Relaxed crystal structures

CrMoI6 (R3), relaxed in r2SCAN+rVV10:
{"group": "R3", "cell": {"a": 6.974, "c": 19.913}, "sites": [["Cr", "3a", 0, 0, 0.1663], ["Mo", "3a", 0, 0, 0.8339], ["I", "9b", 0.9951, 0.347, 0.4204], ["I", "9b", 0.9922, 0.6481, 0.5794]]}

CrWF6 (R-3), relaxed in r2SCAN+rVV10:
{"group": "R-3", "cell": {"a": 4.927, "c": 13.985}, "sites": [["Cr", "3a", 0, 0, 0], ["W", "3b", 0, 0, 0.5], ["F", "18f", 0.6577, 0.01, 0.2524]]}

MnCrOF5 (P1), relaxed in r2SCAN+rVV10:
{"group": "P1", "cell": {"a": 5.147, "b": 5.224, "c": 5.29, "alpha": 54.4, "beta": 54.73, "gamma": 56.83}, "sites": [["Cr", "1a", 0.993, 0.976, 0.016], ["Mn", "1a", 0.513, 0.5154, 0.4855], ["O", "1a", 0.897, 0.6187, 0.2514], ["F", "1a", 0.2433, 0.91, 0.617], ["F", "1a", 0.6188, 0.2465, 0.8933], ["F", "1a", 0.1309, 0.3785, 0.7468], ["F", "1a", 0.7732, 0.1127, 0.3629], ["F", "1a", 0.3933, 0.7604, 0.0981]]}

CrAt3 (R-3), relaxed in r2SCAN+rVV10:
{"group": "R-3", "cell": {"a": 7.114, "c": 20.319}, "sites": [["Cr", "6c", 0, 0, 0.1661], ["At", "18f", 0.0018, 0.3503, 0.4198]]}

CrWI6 (R3), relaxed in r2SCAN+rVV10:
{"group": "R3", "cell": {"a": 6.973, "c": 19.844}, "sites": [["Cr", "3a", 0, 0, 0.1663], ["W", "3a", 0, 0, 0.834], ["I", "9b", 0.9981, 0.3481, 0.4206], ["I", "9b", 0.9951, 0.6495, 0.5793]]}

MoCrAt6 (R3), relaxed in r2SCAN+rVV10:
{"group": "R3", "cell": {"a": 7.182, "c": 20.333}, "sites": [["Cr", "3a", 0, 0, 0.1661], ["Mo", "3a", 0, 0, 0.834], ["At", "9b", 0.9965, 0.3457, 0.4188], ["At", "9b", 0.9926, 0.6506, 0.5809]]}

Co2CrAl (Fm-3m), relaxed in r2SCAN+rVV10:
{"group": "Fm-3m", "cell": {"a": 5.651}, "sites": [["Al", "4a", 0, 0, 0], ["Cr", "4b", 0.5, 0.5, 0.5], ["Co", "8c", 0.25, 0.25, 0.25]]}
